Relaxed crystal structures

HoHg2 (P-62m), relaxed in PBEsol:
{"group": "P-62m", "cell": {"a": 7.985, "c": 3.698}, "sites": [["Ho", "3g", 0.6116, 0, 0.5], ["Hg", "3f", 0.2832, 0, 0], ["Hg", "2c", "1/3", "2/3", 0], ["Hg", "1b", 0, 0, 0.5]]}

HoHg2 (P6/mmm), relaxed in PBEsol:
{"group": "P6/mmm", "cell": {"a": 4.838, "c": 3.342}, "sites": [["Ho", "1a", 0, 0, 0], ["Hg", "2d", "1/3", "2/3", 0.5]]}
